Relaxed structures: R32 Ni3S2(10-11) on P63/mmc CuScO2(11-20)

4 cells of Ni3S2(10-11) on 1 of CuScO2(11-20), with [1-210] along [1-100]; the film is strained by −0.4% and −1.7% in the plane and +1.2% along its normal. The learned potential PET-MAD placed the film on the substrate, for up to three pairs of terminations. DFT then relaxed up to 6 Å on each side of the interface, with the rest of the substrate held and the rest of the film rigid, and the same atoms of each slab alone.

The interface (24 Cu, 36 Ni, 48 O, 24 S and 24 Sc atoms), relaxed in r2SCAN+rVV10:
156
Lattice="5.5636 0 0 0 11.3781 0 0 0 43.2" pbc="T T F"
O 1.075 1.029 6.72
O 1.072 4.646 6.729
O 4.488 6.72 6.723
O 4.487 10.335 6.729
Sc 2.779 5.684 6.839
Sc 2.78 11.372 6.839
Cu 1.067 2.837 6.86
Cu 4.499 8.527 6.863
Sc 5.561 5.685 8.153
Sc 5.562 11.375 8.151
O 3.709 1.027 8.268
Cu 3.661 2.841 8.322
O 3.707 4.657 8.274
O 1.852 6.717 8.27
Cu 1.897 8.531 8.323
O 1.853 10.347 8.274
Cu 0.94 2.843 9.839
Cu 4.628 8.533 9.838
Sc 2.781 0.001 9.909
O 0.929 1.013 9.858
O 0.928 4.675 9.861
Sc 2.781 5.688 9.909
O 4.634 6.702 9.859
O 4.635 10.365 9.859
Sc 0 0 11.453
O 3.709 1.02 11.453
Cu 3.709 2.845 11.453
O 3.709 4.669 11.453
Sc 0 5.689 11.453
O 1.855 6.709 11.453
Cu 1.855 8.534 11.453
O 1.855 10.358 11.453
Sc 2.782 0 13.059
O 0.927 1.02 13.059
Cu 0.927 2.845 13.059
O 0.927 4.669 13.059
Sc 2.782 5.689 13.059
O 4.636 6.709 13.059
Cu 4.636 8.534 13.059
O 4.636 10.358 13.059
Sc 0 0 14.665
O 3.709 1.02 14.665
Cu 3.709 2.845 14.665
O 3.709 4.669 14.665
Sc 0 5.689 14.665
O 1.855 6.709 14.665
Cu 1.855 8.534 14.665
O 1.855 10.358 14.665
Sc 2.782 0 16.271
O 0.927 1.02 16.271
Cu 0.927 2.845 16.271
O 0.927 4.669 16.271
Sc 2.782 5.689 16.271
O 4.636 6.709 16.271
Cu 4.636 8.534 16.271
O 4.636 10.358 16.271
Sc 0 0 17.877
O 3.709 1.02 17.877
Cu 3.709 2.845 17.877
O 3.709 4.669 17.877
Sc 0 5.689 17.877
O 1.855 6.709 17.877
Cu 1.855 8.534 17.877
O 1.855 10.358 17.877
O 4.576 10.345 19.449
Sc 2.731 0.018 19.474
O 0.863 1.024 19.488
Cu 0.913 2.844 19.482
O 0.976 4.664 19.468
Sc 2.826 5.697 19.498
O 4.689 6.705 19.498
Cu 4.638 8.524 19.48
O 3.809 4.642 21.042
O 1.739 10.324 20.984
Sc 5.455 11.341 21.037
O 3.609 0.992 21.1
Cu 3.715 2.815 21.086
Sc 0.097 5.665 21.067
O 1.949 6.677 21.127
Cu 1.833 8.497 21.066
Cu 0.891 2.803 22.643
Cu 4.662 8.48 22.637
O 4.452 10.295 22.63
O 0.746 0.992 22.699
O 1.09 4.614 22.657
O 4.791 6.666 22.734
Sc 2.592 11.262 22.686
Sc 2.96 5.571 22.759
O 1.389 10.111 23.845
O 4.115 4.441 24.013
Cu 1.659 8.349 24.099
Sc 5.391 11.289 24.143
Cu 3.768 2.671 24.155
Sc 0.166 5.581 24.2
O 3.444 0.847 24.298
O 2.051 6.573 24.364
Ni 3.156 0.511 26.236
Ni 2.837 6.27 26.213
S 2.232 4.127 26.324
S 4.986 7.024 26.308
S 5.214 1.353 26.412
Ni 0.248 3.395 26.376
Ni 0.359 9.015 26.368
S 2.377 9.838 26.398
Ni 3.645 2.698 27.314
Ni 0.763 5.545 27.298
Ni 3.664 8.383 27.35
Ni 0.928 11.213 27.312
S 2.366 1.234 28.322
S 5.027 4.115 28.348
Ni 2.93 4.826 28.332
S 2.286 6.927 28.309
S 5.129 9.776 28.338
Ni 0.256 1.961 28.436
Ni 0.218 7.633 28.421
Ni 3.05 10.521 28.386
Ni 2.998 6.269 30.343
Ni 3.017 0.588 30.366
S 5.096 1.308 30.404
Ni 0.207 3.449 30.355
S 2.296 4.151 30.376
S 5.078 6.992 30.4
Ni 0.228 9.123 30.363
S 2.314 9.843 30.386
Ni 3.656 2.722 31.394
Ni 0.875 5.566 31.394
Ni 3.656 8.411 31.394
Ni 0.875 11.255 31.394
S 2.304 1.299 32.394
Ni 0.221 2.014 32.427
S 5.086 4.144 32.394
Ni 3.002 4.859 32.427
S 2.304 6.988 32.394
Ni 0.221 7.703 32.427
S 5.086 9.833 32.394
Ni 3.002 10.548 32.427
Ni 2.994 0.666 34.387
S 5.097 1.349 34.439
Ni 0.212 3.511 34.387
S 2.316 4.194 34.439
Ni 2.994 6.356 34.387
S 5.097 7.038 34.439
Ni 0.212 9.2 34.387
S 2.316 9.883 34.439
Ni 3.676 2.742 35.486
Ni 0.895 5.587 35.486
Ni 3.676 8.431 35.486
Ni 0.895 11.276 35.486
Ni 0.354 2.09 36.367
Ni 3.135 4.935 36.367
Ni 0.354 7.779 36.367
Ni 3.135 10.624 36.367
S 2.341 1.264 36.498
S 5.123 4.109 36.498
S 2.341 6.953 36.498
S 5.123 9.798 36.498

The slab of P63/mmc CuScO2(11-20) alone (24 Cu, 48 O and 24 Sc atoms), relaxed in r2SCAN+rVV10:
96
Lattice="5.5636 0 0 0 11.3781 0 0 0 30.72" pbc="T T F"
O 1.075 1.029 6.612
O 1.072 4.646 6.622
O 4.488 6.72 6.615
O 4.487 10.335 6.622
Sc 2.779 5.684 6.731
Sc 2.78 11.372 6.731
Cu 1.067 2.837 6.752
Cu 4.499 8.527 6.755
Sc 5.561 5.685 8.045
Sc 5.562 11.375 8.044
O 3.709 1.027 8.161
Cu 3.661 2.841 8.214
O 3.707 4.657 8.166
O 1.852 6.717 8.162
Cu 1.897 8.531 8.215
O 1.853 10.347 8.166
O 0.929 1.013 9.75
Cu 0.94 2.843 9.731
Cu 4.628 8.533 9.731
Sc 2.781 0.001 9.801
O 0.928 4.675 9.753
Sc 2.781 5.688 9.801
O 4.634 6.702 9.751
O 4.635 10.365 9.751
Sc 0 0 11.345
O 3.709 1.02 11.345
Cu 3.709 2.845 11.345
O 3.709 4.669 11.345
Sc 0 5.689 11.345
O 1.855 6.709 11.345
Cu 1.855 8.534 11.345
O 1.855 10.358 11.345
Sc 2.782 0 12.951
O 0.927 1.02 12.951
Cu 0.927 2.845 12.951
O 0.927 4.669 12.951
Sc 2.782 5.689 12.951
O 4.636 6.709 12.951
Cu 4.636 8.534 12.951
O 4.636 10.358 12.951
Sc 0 0 14.557
O 3.709 1.02 14.557
Cu 3.709 2.845 14.557
O 3.709 4.669 14.557
Sc 0 5.689 14.557
O 1.855 6.709 14.557
Cu 1.855 8.534 14.557
O 1.855 10.358 14.557
Sc 2.782 0 16.164
O 0.927 1.02 16.164
Cu 0.927 2.845 16.164
O 0.927 4.669 16.164
Sc 2.782 5.689 16.164
O 4.636 6.709 16.164
Cu 4.636 8.534 16.164
O 4.636 10.358 16.164
Sc 0 0 17.77
O 3.709 1.02 17.77
Cu 3.709 2.845 17.77
O 3.709 4.669 17.77
Sc 0 5.689 17.77
O 1.855 6.709 17.77
Cu 1.855 8.534 17.77
O 1.855 10.358 17.77
Sc 2.782 -0.001 19.394
O 0.929 1.024 19.364
Cu 0.923 2.844 19.366
O 0.929 4.664 19.363
Sc 2.782 5.689 19.394
O 4.636 6.713 19.364
Cu 4.644 8.533 19.367
O 4.636 10.353 19.364
Sc 0.001 0 20.919
Sc 0.001 5.688 20.919
O 3.714 1.015 20.98
Cu 3.728 2.843 21.006
O 3.713 4.671 20.979
O 1.852 6.704 20.98
Cu 1.838 8.532 21.006
O 1.852 10.36 20.979
Cu 0.862 2.842 22.484
Cu 4.705 8.531 22.483
O 0.929 1.03 22.552
O 0.927 4.655 22.552
O 4.638 6.718 22.553
O 4.639 10.345 22.552
Sc 2.783 5.686 22.688
Sc 2.783 11.373 22.688
Sc 0.002 -0.001 23.985
Cu 3.876 2.841 23.982
Sc 0.001 5.687 23.985
Cu 1.691 8.53 23.982
O 3.863 1.035 24.105
O 3.865 4.648 24.104
O 1.702 6.724 24.105
O 1.701 10.337 24.104

The strained slab of R32 Ni3S2(10-11) alone (36 Ni and 24 S atoms), relaxed in r2SCAN+rVV10:
60
Lattice="5.5636 0 0 0 11.3781 0 0 0 24" pbc="T T F"
S 5.106 1.354 6.874
S 2.324 4.198 6.874
S 5.107 7.043 6.874
S 2.325 9.887 6.874
Ni 3.117 0.524 7.034
Ni 0.334 3.37 7.034
Ni 3.117 6.213 7.034
Ni 0.335 9.058 7.034
Ni 3.653 2.724 7.915
Ni 0.872 5.569 7.915
Ni 3.653 8.413 7.915
Ni 0.872 11.257 7.915
S 2.292 1.28 8.949
S 5.074 4.124 8.949
S 2.292 6.969 8.949
S 5.074 9.813 8.949
Ni 0.195 1.962 9.01
Ni 2.976 4.807 9.01
Ni 0.195 7.652 9.01
Ni 2.976 10.496 9.01
Ni 2.98 0.604 10.967
S 5.065 1.32 10.999
Ni 0.198 3.449 10.967
S 2.283 4.164 10.999
Ni 2.98 6.293 10.967
S 5.065 7.009 10.999
Ni 0.198 9.138 10.967
S 2.284 9.853 10.999
Ni 3.635 2.737 12.004
Ni 0.853 5.581 12.004
Ni 3.635 8.426 12.004
Ni 0.853 11.27 12.004
S 2.282 1.314 13.004
Ni 0.199 2.029 13.037
S 5.064 4.158 13.004
Ni 2.981 4.873 13.037
S 2.282 7.003 13.004
Ni 0.199 7.718 13.037
S 5.064 9.847 13.004
Ni 2.981 10.562 13.037
Ni 2.972 0.681 14.996
S 5.075 1.364 15.049
Ni 0.19 3.526 14.996
S 2.294 4.209 15.049
Ni 2.972 6.37 14.996
S 5.075 7.053 15.049
Ni 0.19 9.215 14.996
S 2.294 9.898 15.049
Ni 3.655 2.757 16.095
Ni 0.873 5.601 16.095
Ni 3.655 8.446 16.095
Ni 0.873 11.29 16.095
Ni 0.332 2.105 16.977
Ni 3.114 4.949 16.977
Ni 0.332 7.794 16.977
Ni 3.114 10.639 16.977
S 2.32 1.279 17.107
S 5.101 4.123 17.107
S 2.32 6.968 17.107
S 5.101 9.812 17.107
